Relaxed structures from a DFT study of I on C's site in SiC (P63mc)

They can include metastable forms and reference structures, such as a clean host or a free molecule. Learned potentials proposed many of the starting structures, and made any amorphous part.

A periodic cell (C91ISi92, atomic moments summing to 0.4 μB), relaxed in r2SCAN:
184
Lattice="1.5389 7.9964 10.0772 10.7724 7.9964 0 -9.2335 10.6619 0" pbc="T T T"
Si 3.079 5.331 -0.001
Si -4.616 7.994 0.002
Si -1.546 7.984 0.013
Si 1.545 7.987 0.012
Si 4.617 7.999 0.003
Si -3.08 10.657 0.006
Si -0.004 10.657 0.009
Si 3.077 10.661 0.003
Si 1.539 13.329 0.003
Si 4.623 13.325 0.001
Si 0.001 1.774 1.832
C 1.598 2.699 1.84
C 9.172 10.694 1.827
C 1.538 18.585 1.836
C 0.005 5.327 1.881
C 3.089 5.338 1.889
C -4.62 7.995 1.887
C -1.542 7.988 1.895
C 1.544 7.993 1.894
C 4.623 8.003 1.89
C 7.7 7.992 1.88
C -6.162 10.663 1.897
C -3.08 10.655 1.892
C -0.002 10.656 1.89
C 3.074 10.661 1.886
C 6.147 10.663 1.877
C -4.607 13.328 1.885
C -1.538 13.321 1.879
C 1.539 13.322 1.886
C 4.613 13.323 1.876
C 7.685 13.329 1.879
C -3.074 15.994 1.888
C 0 15.977 1.883
C 3.08 15.982 1.886
Si -1.549 4.454 2.507
Si 1.556 4.454 2.504
Si -3.086 7.103 2.529
Si 0.002 7.104 2.52
Si 3.089 7.115 2.518
Si 6.16 7.107 2.517
Si -4.618 9.768 2.521
Si -1.541 9.765 2.521
Si 1.539 9.772 2.52
Si 4.615 9.779 2.527
Si 7.678 9.772 2.506
Si -6.139 12.447 2.504
Si -3.071 12.434 2.51
Si -0.001 12.434 2.513
Si 3.078 12.435 2.516
Si 6.146 12.439 2.513
Si -4.607 15.105 2.513
Si -1.542 15.093 2.509
Si 1.539 15.096 2.514
Si 4.62 15.093 2.512
Si -0.003 17.746 2.501
Si 3.076 17.75 2.505
C 1.584 4.497 4.418
C 0.005 7.11 4.411
C 3.094 7.133 4.41
C 7.63 9.734 4.388
C -4.62 9.772 4.412
C -1.542 9.765 4.41
C 1.53 9.774 4.409
C 4.604 9.786 4.416
C -6.083 12.435 4.417
C -3.049 12.423 4.406
C 0.003 12.431 4.406
C 3.069 12.434 4.408
C 6.111 12.456 4.385
C 9.232 12.512 4.387
C -4.602 15.104 4.413
C -1.551 15.076 4.406
C 1.541 15.088 4.411
C 4.63 15.084 4.408
C 7.678 15.109 4.417
C -0.027 17.701 4.418
C 3.114 17.707 4.418
C -3.075 17.764 4.411
I 1.444 20.474 4.364
Si -0.007 5.345 5.043
Si -1.55 7.986 5.03
Si 1.54 8.002 5.032
Si 4.63 8.019 5.032
Si -3.075 10.649 5.033
Si -0.006 10.655 5.029
Si 3.07 10.659 5.031
Si -4.543 13.328 5.042
Si -1.527 13.309 5.034
Si 1.539 13.311 5.031
Si 4.607 13.316 5.031
Si -0.023 15.925 5.043
Si 3.108 15.926 5.044
Si -6.11 16.046 5.04
Si -3.069 15.995 5.038
Si 6.156 15.989 5.039
Si -1.553 18.654 5.048
Si 6.146 10.701 5.072
Si 7.649 13.312 5.075
Si 4.635 18.646 5.054
Si -7.333 13.527 5.187
Si 1.544 18.243 5.19
Si 8.576 11.04 5.326
C 1.541 7.992 6.916
C -3.083 10.656 6.917
C -0.009 10.661 6.913
C 3.063 10.662 6.916
C -4.595 13.328 6.931
C -1.534 13.323 6.918
C 1.538 13.328 6.915
C 4.615 13.324 6.923
C 10.767 13.324 6.923
C -6.139 15.998 6.927
C -3.069 15.992 6.926
C -0.001 15.976 6.934
C 3.08 15.977 6.934
C 6.143 16.002 6.926
C 9.23 15.993 6.912
C -4.609 18.652 6.915
C -1.538 18.658 6.933
C 4.617 18.658 6.931
C 6.101 10.643 6.96
C 7.676 13.384 6.965
C 1.543 18.606 6.986
C 0.014 21.313 7.013
C 3.124 21.342 6.982
Si -0.009 8.88 7.531
Si 3.087 8.882 7.534
Si -1.549 11.548 7.542
Si 1.531 11.552 7.534
Si 7.649 11.576 7.518
Si -7.693 16.877 7.545
Si 4.6 11.546 7.559
Si -3.06 14.218 7.561
Si 0.001 14.2 7.561
Si 3.081 14.199 7.56
Si 6.146 14.233 7.573
Si 9.221 14.226 7.562
Si 1.541 16.826 7.612
Si -4.605 16.889 7.558
Si -1.536 16.877 7.565
Si 4.617 16.876 7.565
Si 7.692 16.875 7.551
Si -0.007 19.542 7.58
Si 3.092 19.537 7.574
Si 6.164 19.544 7.56
Si -3.092 19.551 7.569
Si 1.537 22.219 7.575
Si 4.666 22.235 7.604
C 3.099 8.874 9.417
C -1.557 11.556 9.421
C 1.533 11.569 9.415
C 4.619 11.562 9.439
C 7.692 16.879 9.447
C 10.753 16.87 9.413
C 6.151 19.546 9.449
C -1.553 22.221 9.45
C 3.08 24.862 9.427
C -3.076 14.217 9.45
C -0.003 14.211 9.453
C 3.079 14.215 9.453
C 6.148 14.224 9.463
C 9.236 14.211 9.454
C -4.612 16.882 9.454
C -1.537 16.877 9.457
C 1.538 16.865 9.483
C 4.614 16.883 9.456
C -3.074 19.544 9.462
C -0.002 19.538 9.464
C 3.074 19.545 9.456
C 1.542 22.211 9.459
C 4.628 22.216 9.471
Si 1.539 7.996 10.016
Si -0.009 10.663 10.016
Si 3.076 10.664 10.021
Si -1.542 13.322 10.072
Si 1.54 13.327 10.065
Si 7.69 13.324 10.072
Si 9.232 15.986 10.062
Si -4.614 18.66 10.07
Si 7.693 18.656 10.069
Si -3.077 21.332 10.067
Si -0.014 21.329 10.064
Si 1.541 23.987 10.071
Si 4.619 23.995 10.076

A periodic cell (C91ISi92, charge +2, atomic moments summing to 0.4 μB), relaxed in r2SCAN:
184
Lattice="1.5389 7.9964 10.0772 10.7724 7.9964 0 -9.2335 10.6619 0" pbc="T T T"
Si 6.152 5.337 0.004
Si -4.616 7.995 0
Si -1.545 7.985 0.013
Si 1.545 7.987 0.012
Si 4.617 7.999 0
Si -3.079 10.656 0.006
Si -0.002 10.656 0.009
Si 3.077 10.659 0.002
Si 1.541 13.325 0.005
Si 4.626 13.323 0.005
Si 3.086 15.991 0
C 1.571 2.683 1.822
C 9.199 10.679 1.813
C 1.538 18.616 1.819
C 0.003 5.329 1.887
C 3.088 5.333 1.885
C -4.62 7.995 1.886
C -1.542 7.99 1.894
C 1.543 7.993 1.894
C 4.622 7.999 1.887
C 7.697 7.993 1.884
C -6.16 10.661 1.895
C -3.08 10.657 1.89
C -0.001 10.657 1.889
C 3.075 10.661 1.885
C 6.149 10.664 1.876
C -4.613 13.328 1.887
C -1.537 13.322 1.882
C 1.539 13.322 1.886
C 4.614 13.323 1.883
C 7.686 13.327 1.879
C -3.073 15.996 1.891
C 0.002 15.981 1.881
C 3.076 15.986 1.885
Si 10.773 9.77 2.038
Si -1.548 4.461 2.497
Si 1.552 4.46 2.495
Si -3.084 7.109 2.521
Si 0.001 7.111 2.52
Si 3.085 7.115 2.516
Si 6.154 7.107 2.519
Si -4.614 9.768 2.519
Si -1.54 9.768 2.52
Si 1.538 9.772 2.519
Si 4.61 9.775 2.517
Si 7.672 9.769 2.496
Si -6.137 12.439 2.499
Si -3.07 12.432 2.512
Si 0.001 12.433 2.516
Si 3.077 12.434 2.517
Si 6.147 12.44 2.512
Si -4.607 15.106 2.514
Si -1.542 15.094 2.511
Si 1.539 15.092 2.514
Si 4.621 15.095 2.513
Si -0.011 17.747 2.495
Si 3.085 17.75 2.499
C 1.581 4.498 4.41
C 0.002 7.11 4.412
C 3.092 7.136 4.409
C 7.623 9.75 4.391
C -4.625 9.777 4.411
C -1.542 9.769 4.41
C 1.528 9.774 4.41
C 4.589 9.779 4.409
C -6.088 12.439 4.41
C -3.049 12.423 4.405
C 0.005 12.431 4.408
C 3.074 12.434 4.409
C 6.136 12.446 4.398
C 9.212 12.511 4.391
C -4.604 15.106 4.412
C -1.554 15.076 4.406
C 1.539 15.088 4.412
C 4.632 15.082 4.407
C 7.678 15.129 4.411
C -0.029 17.703 4.41
C 3.109 17.709 4.411
C -3.076 17.768 4.413
I 1.463 20.461 4.442
Si -0.005 5.352 5.043
Si -1.545 7.997 5.033
Si 1.538 8.004 5.03
Si 4.625 8.014 5.035
Si -3.076 10.65 5.033
Si -0.007 10.657 5.03
Si 3.06 10.661 5.03
Si 6.1 10.677 5.046
Si -4.537 13.33 5.039
Si -1.526 13.309 5.033
Si 1.54 13.31 5.035
Si 4.61 13.316 5.033
Si 7.649 13.369 5.05
Si -0.028 15.917 5.042
Si 3.107 15.919 5.043
Si -3.069 15.994 5.039
Si 6.15 16 5.04
Si -6.106 16.054 5.036
Si -1.556 18.649 5.051
Si 4.633 18.647 5.054
Si -7.3 13.55 5.197
Si 1.541 18.197 5.203
Si 8.635 11.005 5.288
C 1.54 7.991 6.917
C -3.083 10.657 6.916
C -0.007 10.66 6.917
C 3.07 10.661 6.918
C 6.133 10.654 6.939
C -4.6 13.328 6.928
C -1.535 13.324 6.917
C 1.539 13.324 6.921
C 4.617 13.326 6.921
C 10.769 13.326 6.92
C 7.684 13.355 6.944
C -6.14 15.995 6.924
C -3.072 15.993 6.926
C -0.001 15.977 6.932
C 3.079 15.978 6.932
C 6.148 15.998 6.925
C 9.231 15.993 6.918
C -4.612 18.658 6.921
C -1.54 18.655 6.931
C 4.617 18.655 6.929
C 1.541 18.611 6.985
C -0.012 21.328 7.005
C 3.119 21.342 6.981
Si -0.004 8.882 7.533
Si 3.081 8.884 7.537
Si -1.55 11.55 7.536
Si 1.533 11.548 7.537
Si 4.609 11.552 7.546
Si -7.69 16.876 7.539
Si 7.652 11.577 7.587
Si -3.062 14.218 7.56
Si 0 14.199 7.562
Si 3.08 14.199 7.561
Si 6.147 14.228 7.565
Si 9.226 14.226 7.56
Si 1.539 16.823 7.62
Si -4.605 16.89 7.559
Si -1.538 16.873 7.566
Si 4.617 16.872 7.566
Si 7.692 16.879 7.553
Si -3.087 19.549 7.566
Si -0.018 19.535 7.582
Si 3.099 19.532 7.578
Si 6.164 19.544 7.56
Si 1.538 22.229 7.576
Si 4.668 22.234 7.612
C 3.08 8.882 9.434
C -1.564 11.56 9.421
C 1.535 11.55 9.432
C 4.633 11.563 9.432
C -3.078 14.218 9.449
C 7.694 16.88 9.447
C 10.77 16.878 9.429
C 6.15 19.547 9.448
C 3.081 24.85 9.425
C -0.001 14.209 9.454
C 3.079 14.211 9.454
C 6.154 14.222 9.456
C 9.236 14.212 9.452
C -4.614 16.883 9.453
C -1.537 16.878 9.456
C 1.539 16.864 9.485
C 4.614 16.881 9.455
C -3.076 19.546 9.459
C -0.001 19.54 9.461
C 3.075 19.545 9.455
C -1.549 22.221 9.473
C 1.542 22.207 9.455
C 4.629 22.213 9.476
Si 1.538 7.959 9.995
Si -0.037 10.679 9.995
Si 3.106 10.68 9.998
Si -1.545 13.329 10.069
Si 1.54 13.327 10.068
Si 4.623 13.333 10.072
Si 9.23 15.989 10.064
Si -4.614 18.658 10.071
Si 7.685 18.656 10.065
Si -3.075 21.326 10.076
Si -0.005 21.323 10.075
Si 1.537 23.981 10.07

A periodic cell (C47ISi48, charge +3), relaxed in HSE06:
96
Lattice="0 0 10.0772 9.2335 5.3309 0 0 10.6619 0" pbc="T T T"
Si 0.001 5.332 -0.001
Si 3.091 5.345 0.004
Si 6.156 5.33 -0.001
Si 1.547 7.979 0.004
Si 4.6 8 0.004
Si 3.08 10.661 -0.001
Si 6.145 10.676 0.004
Si 4.636 13.33 0.005
Si 7.69 13.31 0.004
C 1.574 2.685 1.818
C 7.659 8.016 1.818
C 0 10.621 1.818
C 4.624 2.671 1.888
C 0 5.324 1.897
C 3.087 5.333 1.888
C 6.161 5.333 1.897
C 1.538 7.987 1.888
C 4.61 8.002 1.888
C 3.073 10.664 1.897
C 6.147 10.665 1.888
C 7.697 13.318 1.888
Si -0.001 1.776 1.983
Si 4.619 4.443 2.515
Si 1.551 4.457 2.495
Si -0.001 7.103 2.515
Si 3.077 7.107 2.506
Si 6.135 7.11 2.495
Si 1.545 9.753 2.495
Si 4.612 9.775 2.515
Si 7.681 9.788 2.495
Si 3.097 12.441 2.495
Si 6.155 12.438 2.506
Si 7.687 15.084 2.495
I 0.001 1.777 4.398
C 4.628 4.448 4.413
C 1.576 4.494 4.41
C 0 7.095 4.412
C 3.078 7.107 4.397
C 6.092 7.113 4.41
C 1.566 9.714 4.41
C 4.606 9.779 4.412
C 7.657 9.825 4.41
C 3.142 12.444 4.41
C 6.156 12.439 4.397
C 7.668 15.046 4.41
Si 3.126 5.38 5.042
Si 1.559 7.93 5.042
Si 4.551 8.012 5.042
Si 6.109 10.711 5.042
Si 4.685 13.343 5.042
Si 7.676 13.261 5.042
Si 0.001 5.339 5.056
Si 6.149 5.326 5.056
Si 3.086 10.657 5.056
Si 1.958 2.906 5.213
Si 7.279 8.236 5.213
Si 0.001 10.18 5.213
C 0.002 5.334 6.927
C 3.09 5.338 6.925
C 6.154 5.328 6.927
C 1.542 7.982 6.925
C 4.606 8.001 6.925
C 3.083 10.66 6.927
C 6.146 10.669 6.925
C 4.63 13.332 6.925
C 7.694 13.314 6.925
C 1.577 2.686 6.984
C 7.659 8.017 6.984
C 0.001 10.619 6.984
Si 0.002 3.583 7.563
Si 3.139 3.588 7.606
Si 1.548 6.212 7.569
Si 4.621 6.229 7.569
Si 7.671 6.204 7.563
Si 0.002 8.817 7.606
Si 3.07 8.882 7.569
Si 6.1 8.918 7.606
Si 1.567 11.535 7.563
Si 7.69 11.543 7.569
Si 4.616 11.56 7.569
Si 6.168 14.213 7.569
C 0.002 3.555 9.441
C 7.696 6.219 9.441
C 1.542 11.55 9.441
C 3.118 3.576 9.46
C 1.545 6.209 9.457
C 4.626 6.228 9.457
C 0.003 8.841 9.459
C 3.069 8.887 9.457
C 6.12 8.907 9.459
C 7.693 11.54 9.457
C 4.612 11.559 9.457
C 6.169 14.218 9.457
Si 1.58 2.688 10.001
Si 7.656 8.02 10
Si 0.001 10.615 10.001

A periodic cell (C47ISi48, charge +2, net moment 1 μB), relaxed in HSE06:
96
Lattice="0 0 10.0772 9.2335 5.3309 0 0 10.6619 0" pbc="T T T"
Si 3.092 5.343 0.002
Si 1.547 7.98 0.002
Si 4.603 8.001 0.001
Si 6.146 10.674 0.001
Si 4.635 13.331 0.002
Si 7.692 13.31 0.002
C 1.574 2.685 1.822
C 7.662 8.016 1.82
C 0.002 10.622 1.821
C 4.625 2.671 1.886
C 0.003 5.325 1.889
C 3.088 5.333 1.886
C 6.161 5.332 1.889
C 1.54 7.987 1.886
C 4.611 8.002 1.886
C 3.074 10.665 1.889
C 6.149 10.665 1.885
C 7.697 13.318 1.887
Si 0.001 1.776 2.031
Si 4.622 4.444 2.515
Si 1.551 4.457 2.498
Si 0.001 7.102 2.515
Si 3.079 7.106 2.513
Si 6.138 7.108 2.498
Si 1.549 9.755 2.498
Si 4.612 9.776 2.515
Si 7.685 9.79 2.498
Si 3.097 12.44 2.498
Si 6.155 12.438 2.513
Si 7.687 15.086 2.498
C 4.631 4.449 4.41
C 1.575 4.496 4.407
C 0.003 7.094 4.409
C 3.081 7.103 4.401
C 6.091 7.104 4.403
I 9.2 7.1 4.441
C 1.582 9.711 4.403
C 4.603 9.783 4.408
C 7.666 9.842 4.4
C 3.143 12.441 4.407
C 6.152 12.44 4.401
C 7.664 15.046 4.406
Si 0.001 5.338 5.05
Si 6.153 5.328 5.05
Si 3.128 5.374 5.042
Si 1.56 7.935 5.042
Si 4.562 8.016 5.047
Si 6.114 10.703 5.044
Si 4.679 13.346 5.042
Si 7.681 13.264 5.044
Si 3.086 10.657 5.05
Si 1.956 2.905 5.208
Si 7.201 8.288 5.241
Si 0.007 10.125 5.227
C 0.001 5.332 6.926
C 3.091 5.339 6.926
C 6.157 5.33 6.925
C 1.546 7.979 6.927
C 4.599 7.999 6.931
C 3.081 10.66 6.926
C 6.144 10.678 6.929
C 4.631 13.333 6.926
C 7.692 13.312 6.928
C 1.578 2.687 6.982
C 7.664 8.015 6.99
C 0.002 10.62 6.988
Si 0.003 3.574 7.56
Si 3.135 3.585 7.594
Si 1.551 6.211 7.566
Si 4.621 6.232 7.565
Si 7.681 6.209 7.561
Si 0.003 8.819 7.593
Si 3.071 8.879 7.566
Si 6.101 8.918 7.588
Si 1.56 11.54 7.559
Si 7.687 11.545 7.566
Si 4.617 11.563 7.567
Si 6.17 14.211 7.564
C 1.542 0.89 9.44
C 0.004 3.555 9.441
C 7.696 6.218 9.442
C 3.117 3.575 9.455
C 1.546 6.209 9.455
C 4.627 6.228 9.455
C 0.004 8.842 9.457
C 3.07 8.888 9.456
C 6.122 8.908 9.454
C 7.695 11.54 9.456
C 4.612 11.559 9.456
C 6.17 14.216 9.454
Si 1.577 2.687 10.005
Si 7.659 8.018 10.002
Si 0.002 10.619 10.004
Si 0.003 5.331 10.073
Si 6.157 5.33 10.073
Si 3.08 10.662 10.073

A periodic cell (C47ISi48, net moment 1 μB), relaxed in HSE06:
96
Lattice="0 0 10.0772 9.2335 5.3309 0 0 10.6619 0" pbc="T T T"
Si 3.09 5.339 0.004
Si 1.543 7.986 0.002
Si 4.612 8.005 0
Si 6.149 10.666 0
Si 4.63 13.33 0.004
Si 7.699 13.315 0.002
Si 0.003 1.777 1.843
C 1.603 2.701 1.842
C 7.639 8.032 1.833
C 0.004 10.592 1.837
C 0.007 5.322 1.887
C 3.092 5.338 1.89
C 6.163 5.332 1.887
C 1.544 7.984 1.888
C 4.609 8.003 1.886
C 3.073 10.669 1.887
C 6.149 10.669 1.886
C 4.63 13.333 1.89
C 7.698 13.314 1.888
Si 4.625 4.445 2.519
Si 1.557 4.452 2.507
Si 0.004 7.099 2.517
Si 3.083 7.109 2.52
Si 6.142 7.114 2.506
Si 1.544 9.755 2.506
Si 4.612 9.779 2.515
Si 7.683 9.785 2.506
Si 3.095 12.447 2.507
Si 6.159 12.437 2.52
Si 7.695 15.086 2.506
C 4.628 4.446 4.412
C 1.577 4.498 4.415
C 0.008 7.089 4.406
C 3.084 7.109 4.409
C 6.089 7.09 4.401
I 9.167 7.092 4.393
C 1.593 9.714 4.403
C 4.598 9.791 4.402
C 7.679 9.85 4.397
C 3.145 12.441 4.415
C 6.157 12.437 4.41
C 7.657 15.046 4.407
Si 0 5.337 5.045
Si 6.154 5.328 5.044
Si 3.126 5.374 5.044
Si 1.554 7.949 5.049
Si 3.085 10.657 5.045
Si 4.678 13.342 5.044
Si 4.585 8.027 5.058
Si 6.123 10.682 5.054
Si 7.695 13.273 5.052
Si 1.905 2.874 5.191
Si 0.009 10.105 5.24
Si 7.144 8.32 5.273
C 4.629 2.672 6.928
C 0.002 5.334 6.923
C 3.09 5.336 6.928
C 6.157 5.33 6.922
C 1.552 7.974 6.934
C 4.589 7.993 6.943
C 3.084 10.659 6.923
C 6.144 10.692 6.94
C 7.688 13.309 6.935
C 1.58 2.687 6.98
C 7.678 8.006 7.002
C 0.004 10.627 6.995
Si 0.004 3.568 7.558
Si 3.129 3.582 7.591
Si 1.553 6.21 7.567
Si 4.619 6.232 7.565
Si 7.687 6.212 7.563
Si 0.004 8.826 7.576
Si 3.072 8.875 7.57
Si 6.108 8.915 7.562
Si 1.557 11.543 7.556
Si 7.686 11.549 7.569
Si 4.619 11.565 7.57
Si 6.171 14.209 7.564
C 0.006 3.572 9.431
C 7.679 6.207 9.435
C 0.006 8.848 9.45
C 6.127 8.907 9.445
C 1.558 11.544 9.43
C 3.111 3.572 9.454
C 1.548 6.211 9.457
C 4.624 6.227 9.457
C 3.072 8.889 9.46
C 7.697 11.542 9.46
C 4.613 11.559 9.459
C 6.168 14.213 9.456
Si 1.552 2.672 10.027
Si 7.68 8.006 10.017
Si 0.002 10.645 10.021
Si 0.006 5.331 10.072
Si 6.157 5.329 10.072
Si 3.08 10.664 10.072

A periodic cell (C47ISi48, charge -1), relaxed in HSE06:
96
Lattice="0 0 10.0772 9.2335 5.3309 0 0 10.6619 0" pbc="T T T"
Si 3.084 5.328 0.006
Si 1.541 7.996 0.007
Si 4.616 13.326 0.006
Si 7.702 13.322 0.007
Si 0.004 1.776 1.707
C 7.631 8.036 1.847
C 1.613 2.707 1.867
C 0.011 5.324 1.889
C 3.096 5.341 1.893
C 6.168 5.327 1.889
C 1.548 7.983 1.893
C 4.611 8.001 1.885
C 0.004 10.58 1.864
C 3.068 10.668 1.888
C 6.15 10.668 1.884
C 4.633 13.329 1.893
C 7.696 13.309 1.894
Si 3.09 1.79 2.509
Si 1.564 4.446 2.509
Si 4.626 4.441 2.518
Si 0.006 7.1 2.517
Si 3.089 7.11 2.522
Si 6.149 7.116 2.507
Si 1.535 9.755 2.509
Si 4.611 9.778 2.509
Si 7.684 9.778 2.506
Si 6.157 12.43 2.522
Si 7.704 15.081 2.509
I 9.153 7.145 4.349
C 4.627 4.438 4.412
C 1.582 4.501 4.421
C 0.01 7.101 4.412
C 3.098 7.114 4.416
C 6.096 7.071 4.395
C 1.58 9.708 4.419
C 4.586 9.795 4.388
C 7.695 9.851 4.391
C 3.146 12.438 4.419
C 6.153 12.423 4.417
C 7.669 15.034 4.421
Si 0.001 5.34 5.042
Si 6.153 5.324 5.042
Si 3.13 5.374 5.048
Si 1.57 7.942 5.048
Si 3.088 10.655 5.043
Si 4.674 13.334 5.048
Si 7.683 13.261 5.049
Si 4.62 8.04 5.075
Si 6.122 10.643 5.07
Si 1.898 2.868 5.189
Si 0.01 10.23 5.194
Si 7.083 8.353 5.303
C 4.627 2.672 6.932
C 0.001 5.337 6.916
C 3.089 5.335 6.933
C 6.151 5.323 6.915
C 1.542 7.98 6.933
C 3.092 10.654 6.915
C 7.699 13.314 6.933
C 1.581 2.683 6.977
C 4.573 7.983 6.961
C 7.694 7.993 7.003
C 0.006 10.609 6.979
C 6.144 10.707 6.956
Si 6.112 8.911 7.544
Si 1.567 11.534 7.546
Si 0.003 3.571 7.553
Si 3.122 3.577 7.601
Si 1.548 6.211 7.568
Si 4.617 6.228 7.573
Si 7.682 6.205 7.553
Si 0.004 8.83 7.604
Si 3.071 8.874 7.576
Si 4.62 11.566 7.578
Si 7.688 11.55 7.575
Si 6.17 14.207 7.566
C 0.005 3.601 9.409
C 7.656 6.191 9.407
C 6.142 8.897 9.439
C 1.58 11.527 9.399
C 3.091 3.559 9.461
C 1.55 6.22 9.459
C 4.621 6.219 9.463
C 0.005 8.87 9.464
C 3.075 8.885 9.465
C 7.699 11.549 9.465
C 4.615 11.554 9.466
C 6.163 14.205 9.457
Si 0.001 0.053 10.046
Si 1.494 2.638 10.048
Si 7.722 7.98 10.027
Si 0.009 5.334 10.07
Si 6.157 5.322 10.069
Si 4.626 8.004 10.074
Si 3.079 10.662 10.069
Si 6.155 10.653 10.074

A periodic cell (C47ISi48, charge -2, net moment 1 μB), relaxed in HSE06:
96
Lattice="0 0 10.0772 9.2335 5.3309 0 0 10.6619 0" pbc="T T T"
Si 4.617 2.666 0.009
Si 3.082 5.33 0.009
Si 1.536 7.999 0.004
Si 7.705 13.325 0.003
Si 0.003 1.777 1.727
C 7.628 8.038 1.844
C 1.616 2.709 1.871
C 0.012 5.322 1.882
C 3.094 5.343 1.895
C 6.163 5.331 1.883
C 1.548 7.986 1.889
C 4.609 8.004 1.883
C 0.003 10.58 1.852
C 3.071 10.673 1.881
C 6.153 10.669 1.883
C 4.636 13.33 1.895
C 7.697 13.311 1.889
Si 3.091 1.793 2.514
Si 1.562 4.446 2.514
Si 4.625 4.444 2.521
Si 0.007 7.099 2.515
Si 3.086 7.115 2.53
Si 6.146 7.119 2.508
Si 1.536 9.763 2.51
Si 4.612 9.781 2.51
Si 7.688 9.775 2.51
Si 6.163 12.43 2.531
Si 7.7 15.085 2.508
C 4.623 4.44 4.415
C 1.587 4.503 4.423
C 0.013 7.084 4.398
C 3.09 7.122 4.42
C 6.088 7.074 4.388
I 9.152 7.075 4.366
C 1.599 9.724 4.396
C 4.583 9.802 4.383
C 7.703 9.847 4.384
C 3.153 12.447 4.421
C 6.165 12.418 4.421
C 7.641 15.04 4.398
Si 0.003 5.336 5.034
Si 6.153 5.328 5.033
Si 3.127 5.385 5.045
Si 3.085 10.661 5.034
Si 4.687 13.331 5.045
Si 1.542 7.965 5.057
Si 4.625 8.049 5.074
Si 6.126 10.629 5.076
Si 7.708 13.279 5.056
Si 1.87 2.854 5.17
Si 7.079 8.359 5.301
Si 0.007 10.046 5.26
C 4.626 2.677 6.932
C 0.003 5.342 6.914
C 3.091 5.334 6.932
C 6.154 5.328 6.914
C 1.557 7.973 6.947
C 3.091 10.658 6.913
C 7.684 13.311 6.944
C 1.587 2.692 6.973
C 4.574 7.985 6.961
C 7.699 8 7.007
C 0.009 10.638 7.003
C 6.143 10.713 6.962
Si 0.005 3.574 7.549
Si 6.115 8.914 7.526
Si 1.564 11.542 7.547
Si 3.121 3.579 7.603
Si 1.553 6.213 7.57
Si 4.617 6.231 7.57
Si 7.689 6.214 7.553
Si 0.005 8.837 7.569
Si 3.072 8.875 7.577
Si 4.62 11.57 7.576
Si 7.686 11.554 7.576
Si 6.169 14.21 7.566
C 0.005 3.602 9.406
C 7.656 6.195 9.41
C 6.141 8.898 9.435
C 1.582 11.53 9.403
C 3.089 3.559 9.465
C 1.55 6.219 9.46
C 4.618 6.221 9.461
C 0.004 8.867 9.452
C 3.076 8.889 9.466
C 7.7 11.549 9.466
C 4.617 11.558 9.464
C 6.16 14.209 9.459
Si 0.002 0.045 10.04
Si 7.723 7.981 10.03
Si 1.485 2.634 10.057
Si 0.009 5.334 10.07
Si 6.155 5.327 10.069
Si 4.627 8.007 10.073
Si 3.081 10.666 10.07
Si 6.156 10.652 10.074

A periodic cell (C47ISi48, charge +2, net moment 1 μB), relaxed in HSE06:
96
Lattice="0 0 10.0772 9.2335 5.3309 0 0 10.6619 0" pbc="T T T"
Si 3.089 5.346 0.001
Si 1.543 7.984 -0.001
Si 4.6 8.004 0.001
Si 6.146 10.678 0.002
Si 4.636 13.335 0.001
Si 7.694 13.316 0
C 1.575 2.689 1.822
C 7.66 8.021 1.821
C 0.001 10.627 1.816
C 4.625 2.675 1.885
C 0 5.325 1.888
C 3.087 5.336 1.885
C 6.159 5.339 1.888
C 1.538 7.99 1.883
C 4.609 8.006 1.885
C 3.076 10.67 1.888
C 6.147 10.669 1.885
C 7.697 13.322 1.884
Si 0 1.782 2.027
Si 4.621 4.449 2.514
Si 1.549 4.46 2.497
Si 0 7.103 2.512
Si 3.075 7.11 2.51
Si 6.134 7.114 2.496
Si 1.549 9.759 2.496
Si 4.612 9.78 2.514
Si 7.682 9.792 2.496
Si 3.098 12.444 2.496
Si 6.157 12.443 2.51
Si 7.686 15.092 2.498
I 0.007 1.7 4.444
C 1.574 4.497 4.407
C 4.627 4.452 4.409
C 0.002 7.087 4.4
C 3.078 7.104 4.398
C 6.091 7.121 4.407
C 1.59 9.723 4.39
C 4.607 9.783 4.409
C 7.659 9.834 4.406
C 3.143 12.449 4.407
C 6.156 12.441 4.398
C 7.649 15.057 4.395
Si 0.001 5.342 5.048
Si 6.153 5.331 5.046
Si 3.124 5.379 5.04
Si 1.548 7.945 5.046
Si 4.551 8.017 5.04
Si 3.083 10.659 5.047
Si 6.112 10.714 5.04
Si 4.684 13.348 5.04
Si 7.691 13.277 5.049
Si 1.934 2.899 5.196
Si 7.295 8.237 5.198
Si 0.004 9.999 5.279
C 4.63 2.675 6.924
C 0.001 5.339 6.923
C 3.091 5.339 6.924
C 6.157 5.334 6.923
C 1.555 7.977 6.934
C 4.607 8.006 6.923
C 3.079 10.664 6.924
C 6.144 10.674 6.924
C 7.681 13.31 6.936
C 1.578 2.694 6.978
C 7.656 8.026 6.978
C 0 10.644 7.002
Si 0.002 3.584 7.557
Si 3.135 3.589 7.596
Si 1.553 6.215 7.568
Si 4.621 6.234 7.562
Si 7.678 6.214 7.562
Si 0.002 8.825 7.582
Si 3.071 8.883 7.567
Si 6.101 8.922 7.597
Si 1.559 11.544 7.562
Si 7.686 11.549 7.567
Si 4.614 11.564 7.563
Si 6.168 14.215 7.567
C 1.546 0.893 9.442
C 0.002 3.557 9.437
C 7.692 6.224 9.443
C 3.115 3.577 9.456
C 6.168 3.561 9.456
C 1.544 6.21 9.456
C 4.623 6.233 9.452
C 0.003 8.846 9.456
C 3.071 8.892 9.456
C 6.123 8.909 9.456
C 7.693 11.542 9.456
C 4.614 11.564 9.453
Si 1.576 2.688 10.005
Si 7.66 8.02 10.005
Si 0.002 10.621 10.001
Si 0.001 5.333 10.072
Si 6.154 5.336 10.073
Si 3.082 10.666 10.072
